Relaxed structures from a DFT study of interstitial W in GaN (P63mc)

They can include metastable forms and reference structures, such as a clean host or a free molecule. Learned potentials proposed many of the starting structures, and made any amorphous part.

A periodic cell (Ga78N78W, charge +6), relaxed in HSE06:
157
Lattice="11.1438 -2.7574 5.1846 -1.592 -8.2721 10.3692 6.3679 -5.5148 -10.3692" pbc="T T T"
N 7.985 -6.437 -8.429
Ga 6.422 -7.352 -7.768
N 12.74 -7.357 -5.778
N 6.389 -7.349 -5.826
N 9.547 -7.344 -5.816
N 4.757 -4.602 -5.833
Ga 6.367 -9.186 -5.197
Ga 4.819 -6.425 -5.196
Ga 7.955 -6.419 -5.188
Ga 11.121 -6.444 -5.198
N 16.008 -9.171 -3.297
N 6.342 -9.18 -3.243
N 9.502 -9.169 -3.228
N 4.757 -6.423 -3.245
N 7.936 -6.413 -3.233
N 11.108 -6.393 -3.225
N 3.201 -3.673 -3.218
N 6.357 -3.669 -3.235
N 12.77 -9.204 -3.088
Ga 14.563 -10.237 -2.764
Ga 11.048 -10.132 -2.778
Ga 12.722 -7.238 -2.736
Ga 4.785 -10.129 -2.601
Ga 7.898 -10.131 -2.643
Ga 6.364 -7.35 -2.6
Ga 15.939 -7.353 -2.6
Ga 9.508 -7.323 -2.642
Ga 4.803 -4.592 -2.571
Ga 7.94 -4.577 -2.594
Ga 12.924 -9.303 -1.069
N 14.486 -10.196 -0.77
N 4.754 -10.114 -0.651
N 7.889 -10.139 -0.665
N 6.363 -12.883 -0.647
N 3.183 -7.355 -0.635
N 6.356 -7.351 -0.643
N 12.688 -7.381 -0.616
N 9.534 -7.331 -0.645
N 4.777 -4.591 -0.624
N 7.954 -4.582 -0.636
N 3.203 -1.83 -0.632
N 11.17 -9.979 -0.531
Ga 9.39 -9.187 -0.186
Ga 11.024 -6.205 -0.174
Ga 11.155 -11.932 -0.053
Ga 4.78 -11.952 -0.008
Ga 7.936 -11.976 -0.007
Ga 14.357 -11.979 -0.013
Ga 3.19 -9.199 0.023
Ga 6.312 -9.183 -0.013
Ga 4.786 -6.417 0.022
Ga 7.905 -6.4 -0.001
Ga 14.354 -6.429 0.019
Ga 6.364 -3.659 0.013
Ga 1.607 -0.927 -0.006
Ga 3.241 -3.638 0.07
Ga 11.675 -8.339 0.778
N 11.185 -6.633 1.823
N 7.959 -11.952 1.948
N 4.776 -11.943 1.942
N 14.32 -11.944 1.938
N 6.365 -9.186 1.937
N 9.557 -3.706 1.942
N 9.568 -14.709 1.963
N 11.151 -11.914 2.008
N 3.185 -9.185 1.959
N 9.655 -9.229 1.962
N 1.595 -6.437 1.968
N 4.775 -6.429 1.968
N 7.957 -6.443 1.953
N 3.201 -3.678 1.999
N 6.371 -3.677 1.976
N 12.623 -9.219 2.197
Ga 6.338 -12.885 2.587
Ga 9.459 -12.937 2.63
Ga 12.827 -12.937 2.624
Ga 7.824 -10.175 2.627
Ga 14.432 -10.164 2.625
Ga 4.758 -10.117 2.597
Ga 3.194 -7.357 2.613
Ga 6.347 -7.358 2.596
Ga 9.511 -7.277 2.635
Ga 1.598 -4.591 2.612
Ga 4.786 -4.599 2.623
Ga 7.952 -4.589 2.597
Ga 11.162 -4.527 2.578
Ga 3.187 -1.841 2.602
Ga 6.373 -1.848 2.611
W 11.1 -10.181 2.697
Ga 12.842 -7.162 2.804
N 14.34 -15.629 4.521
N 6.357 -12.862 4.534
N 12.742 -12.874 4.547
N 4.766 -10.115 4.542
N 7.948 -10.106 4.538
N 11.112 -10.145 4.539
N 6.361 -7.365 4.539
N 9.572 -7.364 4.537
N 11.166 -4.635 4.498
N 9.538 -12.866 4.555
N 1.582 -10.129 4.554
N 3.181 -7.36 4.555
N 1.59 -4.597 4.553
N 4.785 -4.594 4.605
N 7.976 -4.606 4.567
N 12.749 -7.329 4.65
Ga 9.595 -3.67 5.132
Ga 12.769 -14.725 5.174
Ga 11.147 -12.076 5.241
Ga 4.768 -11.946 5.183
Ga 7.925 -11.95 5.194
Ga 3.184 -9.195 5.19
Ga 6.329 -9.192 5.197
Ga 9.448 -9.152 5.247
Ga 4.769 -6.458 5.172
Ga 7.942 -6.459 5.153
Ga 1.597 -6.432 5.181
Ga 11.131 -6.42 5.243
Ga 3.159 -3.665 5.154
Ga 6.389 -3.687 5.151
Ga 12.832 -9.153 5.258
N 12.754 -14.694 7.135
N 7.932 -11.924 7.128
N 11.159 -11.948 7.139
N 3.192 -9.183 7.142
N 6.359 -9.184 7.141
N 9.558 -9.214 7.142
N 7.983 -6.514 7.089
N 1.589 -6.446 7.137
N 4.774 -6.443 7.153
N 11.144 -6.435 7.162
Ga 9.526 -12.793 7.729
Ga 12.758 -12.856 7.795
Ga 1.623 -10.08 7.79
Ga 4.774 -10.11 7.783
Ga 7.938 -10.099 7.788
Ga 11.154 -10.111 7.787
Ga -0.003 -7.355 7.773
Ga 3.17 -7.361 7.778
Ga 6.374 -7.363 7.772
Ga 9.58 -7.389 7.797
N 9.54 -12.73 9.681
N 4.777 -10.098 9.738
N 7.946 -10.068 9.732
N 11.155 -10.099 9.724
N 9.564 -7.37 9.731
N 6.362 -7.312 9.739
N 3.2 -7.314 9.752
Ga 7.912 -11.882 10.359
Ga 11.177 -11.91 10.363
Ga 3.201 -9.181 10.373
Ga 6.354 -9.176 10.365
Ga 9.563 -9.196 10.368
N 11.156 -11.968 12.309
N 6.365 -9.201 12.324
N 9.554 -9.201 12.316
Ga 7.974 -10.117 12.947

A periodic cell (Ga78N78W, charge +6), relaxed in HSE06:
157
Lattice="11.1438 -2.7574 5.1846 -1.592 -8.2721 10.3692 6.3679 -5.5148 -10.3692" pbc="T T T"
N 7.984 -6.442 -8.434
Ga 6.397 -7.383 -7.795
N 6.417 -7.398 -5.857
N 9.552 -7.351 -5.797
N 12.751 -7.342 -5.765
N 4.801 -4.631 -5.662
Ga 4.777 -6.649 -5.311
Ga 6.367 -9.222 -5.158
Ga 9.55 -9.191 -5.16
Ga 7.965 -6.443 -5.173
Ga 11.134 -6.429 -5.174
Ga 4.784 -4.738 -3.517
N 4.769 -6.563 -3.334
N 6.364 -9.207 -3.217
N 9.543 -9.193 -3.218
N 12.722 -9.208 -3.235
N 15.935 -9.204 -3.208
N 7.937 -6.419 -3.228
N 11.115 -6.433 -3.236
N 6.325 -3.634 -3.214
N 14.337 -6.428 -3.083
N 3.326 -3.59 -2.967
Ga 15.978 -7.385 -2.658
Ga 4.766 -10.104 -2.583
Ga 7.959 -10.118 -2.592
Ga 11.126 -10.116 -2.589
Ga 14.308 -10.121 -2.624
Ga 6.38 -7.377 -2.599
Ga 9.531 -7.359 -2.591
Ga 12.658 -7.392 -2.644
Ga 7.957 -4.606 -2.586
W 4.527 -2.891 -1.483
N 14.278 -10.147 -0.678
N 12.689 -7.372 -0.664
N 6.359 -7.322 -0.653
N 11.086 -4.612 -0.681
N 6.382 -12.881 -0.646
N 4.78 -10.105 -0.625
N 7.959 -10.103 -0.643
N 11.143 -10.104 -0.638
N 9.545 -7.351 -0.641
N 3.181 -7.337 -0.646
N 7.959 -4.602 -0.64
N 4.693 -4.463 -0.563
N 3.253 -1.962 -0.562
Ga 14.288 -6.454 -0.523
Ga 14.309 -11.965 0.01
Ga 4.783 -11.937 -0.005
Ga 7.946 -11.915 0.007
Ga 11.155 -11.908 0.019
Ga 3.191 -9.193 -0.003
Ga 6.377 -9.184 -0.013
Ga 9.551 -9.188 -0.005
Ga 12.725 -9.202 0
Ga 4.771 -6.516 0.017
Ga 7.969 -6.456 0.008
Ga 11.117 -6.433 -0.001
Ga 9.549 -3.674 0.015
Ga 1.518 -0.879 0.017
Ga 6.551 -3.703 0.175
Ga 2.891 -3.844 0.313
N 7.973 -11.945 1.949
N 6.385 -9.169 1.938
N 9.569 -9.182 1.942
N 4.782 -6.406 1.936
N 7.973 -6.418 1.948
N 9.567 -14.698 2.028
N 14.306 -11.962 1.961
N 4.798 -11.947 1.973
N 11.152 -11.941 1.964
N 3.193 -9.171 1.976
N 12.761 -9.156 1.952
N 1.601 -6.426 1.956
N 11.183 -6.423 1.95
N 6.371 -3.663 2.028
N 9.538 -3.67 1.961
N 3.159 -3.687 2.111
Ga 4.811 -10.088 2.543
Ga 6.405 -12.87 2.579
Ga 12.727 -12.865 2.62
Ga 9.56 -12.815 2.641
Ga 7.98 -10.097 2.568
Ga 11.147 -10.096 2.589
Ga 14.307 -10.132 2.585
Ga 9.558 -7.356 2.581
Ga 12.713 -7.361 2.634
Ga 3.19 -7.319 2.588
Ga 6.385 -7.335 2.578
Ga 7.99 -4.613 2.643
Ga 11.12 -4.599 2.59
Ga 1.527 -4.632 2.693
Ga 4.785 -4.611 2.657
Ga 3.177 -1.817 2.655
Ga 6.388 -1.824 2.676
N 6.393 -12.882 4.535
N 4.827 -10.082 4.522
N 7.982 -10.115 4.517
N 11.137 -10.127 4.54
N 9.53 -7.355 4.527
N 3.191 -7.324 4.544
N 6.364 -7.319 4.522
N 11.158 -4.608 4.542
N 14.328 -15.619 4.581
N 9.553 -12.866 4.571
N 12.738 -12.874 4.586
N 12.658 -7.397 4.566
N 1.588 -4.613 4.601
N 4.78 -4.588 4.574
N 7.972 -4.588 4.57
N 1.574 -10.066 4.711
Ga 4.883 -11.894 5.074
Ga 3.289 -9.127 5.078
Ga 6.452 -9.138 5.109
Ga 12.746 -14.701 5.226
Ga 7.973 -11.936 5.18
Ga 11.135 -11.949 5.189
Ga 9.557 -9.188 5.167
Ga 12.702 -9.248 5.198
Ga 1.588 -6.439 5.208
Ga 4.789 -6.414 5.201
Ga 7.957 -6.43 5.178
Ga 11.069 -6.445 5.199
Ga 6.371 -3.682 5.197
Ga 9.552 -3.676 5.192
Ga 1.472 -10.027 6.849
N 7.923 -11.936 7.131
N 9.56 -9.176 7.119
N 6.47 -9.127 7.079
N 4.763 -6.454 7.149
N 7.965 -6.427 7.124
N 11.145 -6.449 7.139
N 11.123 -11.937 7.163
N 3.199 -9.248 7.164
N 1.593 -6.463 7.151
Ga 4.944 -10.014 7.541
Ga 9.511 -12.877 7.741
Ga 12.729 -12.8 7.706
Ga 11.137 -10.076 7.749
Ga 8.01 -10.109 7.763
Ga -0.017 -7.325 7.773
Ga 3.176 -7.344 7.793
Ga 6.383 -7.305 7.769
Ga 9.538 -7.347 7.779
N 4.589 -10.214 9.595
N 7.942 -10.117 9.721
N 11.123 -10.048 9.695
N 6.336 -7.369 9.721
N 3.183 -7.327 9.737
N 9.533 -7.338 9.732
Ga 10.962 -11.84 10.241
Ga 9.54 -9.154 10.38
Ga 6.472 -9.129 10.406
Ga 3.264 -8.998 10.546
N 11.027 -11.885 12.221
N 6.349 -9.201 12.318
N 9.531 -9.182 12.331
Ga 7.961 -10.111 12.984

A periodic cell (Ga78N78W, charge +5, net moment 1 μB), relaxed in HSE06:
157
Lattice="11.1438 -2.7574 5.1846 -1.592 -8.2721 10.3692 6.3679 -5.5148 -10.3692" pbc="T T T"
N 7.985 -6.43 -8.429
Ga 6.418 -7.347 -7.772
N 12.74 -7.358 -5.781
N 6.389 -7.345 -5.829
N 9.55 -7.342 -5.818
N 4.753 -4.601 -5.832
Ga 6.368 -9.183 -5.198
Ga 4.817 -6.425 -5.193
Ga 7.958 -6.416 -5.193
Ga 11.126 -6.437 -5.201
N 16 -9.171 -3.293
N 6.341 -9.178 -3.245
N 9.506 -9.171 -3.234
N 4.754 -6.423 -3.245
N 7.936 -6.413 -3.239
N 11.111 -6.394 -3.231
N 3.201 -3.674 -3.212
N 6.361 -3.67 -3.239
N 12.767 -9.202 -3.08
Ga 14.537 -10.221 -2.754
Ga 11.047 -10.138 -2.734
Ga 12.718 -7.246 -2.715
Ga 4.777 -10.119 -2.603
Ga 7.9 -10.128 -2.648
Ga 15.937 -7.352 -2.6
Ga 6.357 -7.347 -2.603
Ga 9.51 -7.324 -2.644
Ga 4.803 -4.592 -2.575
Ga 7.946 -4.577 -2.6
Ga 12.906 -9.293 -1.007
N 14.477 -10.191 -0.762
N 4.753 -10.112 -0.653
N 7.886 -10.14 -0.676
N 9.533 -7.327 -0.66
N 6.362 -12.88 -0.649
N 11.151 -10.017 -0.593
N 3.185 -7.351 -0.637
N 12.662 -7.391 -0.59
N 6.358 -7.348 -0.647
N 4.78 -4.589 -0.626
N 7.957 -4.58 -0.642
N 3.201 -1.83 -0.633
Ga 9.385 -9.188 -0.176
Ga 11.037 -6.222 -0.155
Ga 11.155 -11.944 -0.056
Ga 7.939 -11.976 -0.015
Ga 14.352 -11.978 -0.012
Ga 4.779 -11.949 -0.011
Ga 3.188 -9.192 0.016
Ga 6.313 -9.181 -0.018
Ga 4.783 -6.42 0.014
Ga 7.912 -6.401 -0.006
Ga 14.339 -6.44 0.029
Ga 6.367 -3.661 0.008
Ga 1.604 -0.925 -0.009
Ga 3.237 -3.639 0.062
Ga 11.57 -8.385 0.855
N 4.776 -11.942 1.941
N 7.967 -11.943 1.941
N 14.314 -11.939 1.938
N 6.376 -9.185 1.932
N 9.701 -9.181 1.883
N 11.177 -6.571 1.852
N 7.957 -6.438 1.95
N 9.56 -3.704 1.945
N 9.564 -14.719 1.959
N 11.14 -11.972 1.961
N 3.189 -9.187 1.958
N 1.601 -6.434 1.981
N 4.776 -6.429 1.964
N 3.201 -3.677 1.995
N 6.372 -3.678 1.971
N 12.632 -9.194 2.201
Ga 6.348 -12.872 2.582
Ga 9.473 -12.938 2.614
Ga 12.816 -12.938 2.613
Ga 4.771 -10.115 2.591
Ga 7.89 -10.138 2.588
Ga 14.379 -10.133 2.605
Ga 3.197 -7.358 2.613
Ga 6.351 -7.355 2.589
Ga 9.512 -7.292 2.627
Ga 1.6 -4.59 2.612
Ga 4.788 -4.599 2.619
Ga 7.955 -4.588 2.597
Ga 11.162 -4.564 2.57
Ga 6.373 -1.85 2.608
Ga 3.185 -1.842 2.599
W 11.109 -10.272 2.772
Ga 12.841 -7.214 2.787
N 14.338 -15.627 4.524
N 6.362 -12.856 4.53
N 9.548 -12.859 4.549
N 12.74 -12.873 4.545
N 4.773 -10.114 4.537
N 7.973 -10.097 4.517
N 6.365 -7.363 4.534
N 9.574 -7.361 4.535
N 11.165 -4.628 4.501
N 1.583 -10.136 4.559
N 11.144 -10.131 4.631
N 3.184 -7.363 4.555
N 12.754 -7.324 4.649
N 1.592 -4.595 4.554
N 4.787 -4.594 4.598
N 7.973 -4.602 4.567
Ga 9.594 -3.67 5.133
Ga 12.765 -14.722 5.176
Ga 4.768 -11.945 5.179
Ga 7.936 -11.94 5.179
Ga 3.187 -9.2 5.188
Ga 6.347 -9.194 5.181
Ga 9.477 -9.15 5.248
Ga 4.772 -6.456 5.172
Ga 7.948 -6.457 5.151
Ga 1.598 -6.433 5.179
Ga 11.138 -6.418 5.235
Ga 3.165 -3.665 5.157
Ga 6.385 -3.686 5.166
Ga 11.153 -12.059 5.258
Ga 12.827 -9.151 5.263
N 12.749 -14.697 7.139
N 7.938 -11.923 7.119
N 3.191 -9.188 7.139
N 6.364 -9.187 7.129
N 7.983 -6.504 7.088
N 1.588 -6.445 7.133
N 4.774 -6.445 7.144
N 11.161 -11.954 7.158
N 9.558 -9.208 7.151
N 11.146 -6.432 7.16
Ga 9.527 -12.8 7.736
Ga 12.761 -12.861 7.801
Ga 1.618 -10.086 7.788
Ga 4.778 -10.11 7.776
Ga 7.943 -10.099 7.786
Ga 11.156 -10.11 7.789
Ga -0.005 -7.357 7.77
Ga 3.17 -7.364 7.771
Ga 6.375 -7.364 7.763
Ga 9.578 -7.38 7.796
N 9.541 -12.743 9.686
N 4.779 -10.1 9.732
N 7.95 -10.074 9.73
N 11.155 -10.101 9.727
N 9.564 -7.366 9.731
N 3.196 -7.325 9.739
N 6.368 -7.323 9.725
Ga 7.918 -11.889 10.363
Ga 11.175 -11.914 10.366
Ga 3.199 -9.184 10.368
Ga 6.357 -9.179 10.362
Ga 9.563 -9.194 10.368
N 11.154 -11.966 12.311
N 6.369 -9.208 12.321
N 9.552 -9.196 12.316
Ga 7.976 -10.121 12.947

A periodic cell (Ga78N78W, charge +4), relaxed in HSE06:
157
Lattice="11.1438 -2.7574 5.1846 -1.592 -8.2721 10.3692 6.3679 -5.5148 -10.3692" pbc="T T T"
N 7.96 -6.429 -8.402
Ga 6.368 -7.365 -7.774
N 6.39 -7.379 -5.832
N 9.555 -7.36 -5.819
N 12.748 -7.353 -5.795
N 4.803 -4.63 -5.816
Ga 6.365 -9.21 -5.178
Ga 9.551 -9.194 -5.173
Ga 4.787 -6.507 -5.243
Ga 7.966 -6.445 -5.186
Ga 11.142 -6.444 -5.181
N 4.789 -6.58 -3.282
N 6.375 -9.237 -3.229
N 9.549 -9.203 -3.227
N 12.738 -9.191 -3.226
N 15.93 -9.193 -3.234
N 7.957 -6.44 -3.233
N 11.139 -6.448 -3.235
N 3.257 -3.705 -3.179
N 6.347 -3.669 -3.223
Ga 4.848 -4.826 -2.745
Ga 4.763 -10.111 -2.587
Ga 7.971 -10.134 -2.593
Ga 11.146 -10.104 -2.595
Ga 14.33 -10.105 -2.606
Ga 6.411 -7.422 -2.603
Ga 9.554 -7.367 -2.594
Ga 12.724 -7.362 -2.603
Ga 15.94 -7.364 -2.61
Ga 7.98 -4.616 -2.592
W 4.33 -2.501 -1.636
N 14.314 -10.12 -0.652
N 6.363 -7.333 -0.655
N 11.072 -4.614 -0.691
N 4.738 -4.464 -0.735
N 6.372 -12.867 -0.648
N 4.772 -10.101 -0.631
N 7.956 -10.101 -0.641
N 11.147 -10.09 -0.644
N 3.178 -7.353 -0.644
N 9.55 -7.352 -0.643
N 12.728 -7.357 -0.635
N 7.941 -4.599 -0.647
N 3.183 -1.836 -0.464
Ga 14.342 -6.533 -0.096
Ga 4.766 -11.936 -0.004
Ga 7.941 -11.916 0.016
Ga 11.17 -11.89 0.014
Ga 14.324 -11.949 -0.002
Ga 6.367 -9.188 -0.006
Ga 9.551 -9.185 -0.005
Ga 12.735 -9.199 -0.003
Ga 4.77 -6.489 -0.011
Ga 7.969 -6.442 -0.002
Ga 11.132 -6.437 -0.007
Ga 9.519 -3.677 0.001
Ga 6.413 -3.711 0.058
Ga 1.484 -0.855 0.054
Ga 3.055 -3.92 0.19
N 14.308 -11.976 1.949
N 6.372 -9.179 1.945
N 9.562 -9.185 1.945
N 1.608 -6.427 1.945
N 4.778 -6.409 1.92
N 7.968 -6.426 1.942
N 11.171 -6.428 1.948
N 9.524 -3.675 1.947
N 9.566 -14.687 2.038
N 4.785 -11.949 1.953
N 7.962 -11.948 1.96
N 11.144 -11.948 1.961
N 3.181 -9.19 1.991
N 12.746 -9.192 1.954
N 3.174 -3.696 2.031
N 6.355 -3.673 1.968
Ga 6.375 -12.859 2.603
Ga 12.723 -12.878 2.604
Ga 14.299 -10.161 2.586
Ga 4.799 -10.113 2.568
Ga 7.971 -10.1 2.572
Ga 11.141 -10.108 2.592
Ga 9.556 -7.352 2.58
Ga 12.722 -7.378 2.607
Ga 3.191 -7.335 2.58
Ga 6.379 -7.34 2.571
Ga 1.553 -4.615 2.648
Ga 4.79 -4.603 2.639
Ga 7.958 -4.603 2.604
Ga 11.102 -4.599 2.584
Ga 3.171 -1.831 2.617
Ga 6.385 -1.849 2.646
Ga 9.552 -12.819 2.653
N 14.325 -15.62 4.548
N 4.817 -10.118 4.547
N 7.981 -10.115 4.519
N 11.135 -10.133 4.544
N 12.685 -7.393 4.55
N 3.196 -7.336 4.544
N 6.367 -7.332 4.519
N 9.546 -7.349 4.53
N 7.96 -4.59 4.545
N 11.15 -4.598 4.535
N 6.374 -12.875 4.552
N 9.551 -12.868 4.582
N 12.735 -12.873 4.562
N 1.592 -4.61 4.573
N 4.782 -4.592 4.565
N 1.57 -10.093 4.721
Ga 6.431 -9.161 5.115
Ga 3.281 -9.149 5.089
Ga 12.741 -14.704 5.209
Ga 4.797 -11.962 5.153
Ga 11.143 -11.96 5.201
Ga 14.323 -11.961 5.196
Ga 7.957 -11.94 5.178
Ga 9.556 -9.186 5.164
Ga 12.705 -9.244 5.185
Ga 1.591 -6.437 5.194
Ga 4.794 -6.419 5.192
Ga 7.963 -6.426 5.172
Ga 11.107 -6.435 5.194
Ga 6.375 -3.677 5.2
Ga 9.538 -3.672 5.182
Ga 1.419 -10.008 6.836
N 7.942 -11.938 7.127
N 9.575 -9.174 7.113
N 6.492 -9.132 7.077
N 1.605 -6.478 7.144
N 4.781 -6.442 7.141
N 7.973 -6.417 7.122
N 11.15 -6.436 7.137
N 12.742 -14.698 7.186
N 11.142 -11.949 7.175
N 3.247 -9.242 7.19
Ga 5.011 -10.064 7.625
Ga 9.522 -12.888 7.732
Ga 11.151 -10.081 7.74
Ga 12.73 -12.861 7.77
Ga 8.03 -10.11 7.761
Ga -0.023 -7.322 7.77
Ga 3.206 -7.335 7.803
Ga 6.396 -7.307 7.767
Ga 9.549 -7.343 7.769
N 4.642 -10.151 9.635
N 7.935 -10.112 9.715
N 11.123 -10.043 9.685
N 6.35 -7.354 9.718
N 3.193 -7.29 9.745
N 9.539 -7.34 9.721
Ga 10.956 -11.844 10.21
Ga 6.404 -9.156 10.367
Ga 9.528 -9.155 10.37
Ga 3.332 -8.962 10.565
N 10.98 -11.858 12.187
N 6.342 -9.203 12.298
N 9.53 -9.181 12.319
Ga 7.95 -10.112 12.961

A periodic cell (Ga78N78W, charge +3, net moment 1 μB), relaxed in HSE06:
157
Lattice="11.1438 -2.7574 5.1846 -1.592 -8.2721 10.3692 6.3679 -5.5148 -10.3692" pbc="T T T"
N 7.968 -6.43 -8.414
Ga 6.381 -7.361 -7.787
N 6.395 -7.381 -5.84
N 9.553 -7.357 -5.811
N 12.752 -7.352 -5.787
N 4.805 -4.634 -5.823
Ga 4.79 -6.512 -5.255
Ga 6.373 -9.211 -5.182
Ga 9.553 -9.193 -5.174
Ga 7.964 -6.44 -5.185
Ga 11.144 -6.439 -5.183
N 4.793 -6.62 -3.295
N 6.383 -9.246 -3.231
N 9.549 -9.202 -3.225
N 12.737 -9.193 -3.228
N 15.932 -9.193 -3.235
N 7.95 -6.433 -3.23
N 11.136 -6.446 -3.236
N 3.218 -3.815 -3.248
N 6.309 -3.651 -3.203
Ga 4.813 -4.869 -2.769
Ga 4.766 -10.112 -2.584
Ga 7.975 -10.143 -2.59
Ga 11.146 -10.105 -2.591
Ga 14.332 -10.103 -2.608
Ga 6.414 -7.432 -2.599
Ga 9.549 -7.363 -2.595
Ga 12.721 -7.362 -2.605
Ga 15.943 -7.364 -2.609
Ga 7.958 -4.606 -2.586
W 4.401 -2.552 -1.779
N 4.738 -4.487 -0.752
N 14.313 -10.12 -0.655
N 6.358 -7.334 -0.653
N 11.068 -4.614 -0.691
N 6.379 -12.877 -0.647
N 4.773 -10.106 -0.627
N 7.953 -10.104 -0.638
N 11.14 -10.099 -0.641
N 3.18 -7.353 -0.645
N 9.541 -7.352 -0.643
N 12.715 -7.367 -0.647
N 7.933 -4.591 -0.643
N 3.282 -1.803 -0.432
Ga 14.332 -6.548 -0.083
Ga 4.778 -11.948 -0.001
Ga 7.948 -11.926 0.016
Ga 11.161 -11.91 0.019
Ga 14.325 -11.95 0
Ga 3.182 -9.2 0.017
Ga 6.364 -9.187 -0.003
Ga 9.548 -9.187 -0.003
Ga 12.728 -9.205 -0.003
Ga 4.765 -6.455 -0.024
Ga 7.959 -6.436 -0.003
Ga 11.127 -6.438 -0.01
Ga 6.399 -3.679 0.041
Ga 9.516 -3.669 0.002
Ga 1.565 -0.903 0.014
Ga 3.068 -3.796 0.147
N 6.368 -9.179 1.948
N 9.557 -9.187 1.947
N 1.613 -6.426 1.945
N 4.776 -6.407 1.916
N 7.96 -6.425 1.942
N 11.156 -6.431 1.945
N 9.509 -3.671 1.948
N 14.309 -11.982 1.952
N 4.786 -11.947 1.955
N 7.962 -11.948 1.965
N 11.144 -11.95 1.969
N 3.178 -9.192 1.994
N 12.733 -9.211 1.953
N 3.175 -3.686 2.018
N 6.346 -3.666 1.961
N 9.576 -14.676 2.074
Ga 6.373 -12.865 2.6
Ga 12.724 -12.879 2.611
Ga 14.292 -10.171 2.586
Ga 4.794 -10.112 2.577
Ga 7.966 -10.102 2.575
Ga 11.135 -10.115 2.597
Ga 9.547 -7.353 2.579
Ga 12.708 -7.392 2.602
Ga 3.195 -7.337 2.583
Ga 6.371 -7.338 2.57
Ga 1.567 -4.609 2.633
Ga 4.781 -4.598 2.626
Ga 7.944 -4.597 2.6
Ga 11.078 -4.601 2.586
Ga 3.18 -1.824 2.619
Ga 6.388 -1.84 2.647
Ga 9.555 -12.821 2.659
N 4.81 -10.113 4.548
N 7.979 -10.111 4.523
N 12.701 -7.37 4.548
N 3.198 -7.342 4.544
N 6.367 -7.331 4.521
N 9.546 -7.349 4.529
N 7.963 -4.588 4.543
N 11.156 -4.597 4.532
N 14.329 -15.62 4.554
N 6.366 -12.869 4.558
N 9.552 -12.856 4.594
N 12.735 -12.869 4.57
N 11.143 -10.122 4.552
N 1.598 -4.61 4.566
N 4.782 -4.591 4.56
N 1.563 -10.101 4.744
Ga 3.269 -9.154 5.137
Ga 6.423 -9.162 5.122
Ga 12.745 -14.702 5.214
Ga 4.785 -11.95 5.165
Ga 11.148 -11.951 5.21
Ga 7.952 -11.936 5.183
Ga 9.558 -9.184 5.167
Ga 12.72 -9.218 5.184
Ga 1.598 -6.44 5.193
Ga 4.79 -6.42 5.193
Ga 7.963 -6.424 5.17
Ga 11.113 -6.432 5.186
Ga 6.375 -3.677 5.198
Ga 9.552 -3.672 5.181
Ga 1.344 -10.045 6.919
N 7.93 -11.935 7.133
N 9.583 -9.173 7.116
N 6.515 -9.124 7.081
N 1.613 -6.485 7.145
N 4.785 -6.439 7.144
N 7.979 -6.414 7.121
N 11.153 -6.436 7.132
N 12.742 -14.697 7.191
N 11.143 -11.949 7.186
N 3.3 -9.227 7.166
Ga 9.515 -12.886 7.734
Ga 11.16 -10.078 7.744
Ga 5.043 -10.029 7.694
Ga 12.731 -12.863 7.793
Ga 8.04 -10.106 7.773
Ga -0.021 -7.32 7.775
Ga 3.214 -7.348 7.817
Ga 6.402 -7.3 7.775
Ga 9.556 -7.339 7.769
N 4.709 -10.089 9.696
N 7.942 -10.103 9.725
N 11.128 -10.043 9.687
N 6.359 -7.346 9.725
N 9.544 -7.338 9.722
N 3.193 -7.306 9.758
Ga 10.964 -11.849 10.209
Ga 6.382 -9.158 10.382
Ga 9.532 -9.155 10.374
Ga 3.253 -9.019 10.569
N 10.933 -11.845 12.176
N 6.354 -9.198 12.32
N 9.534 -9.177 12.323
Ga 7.953 -10.108 12.966
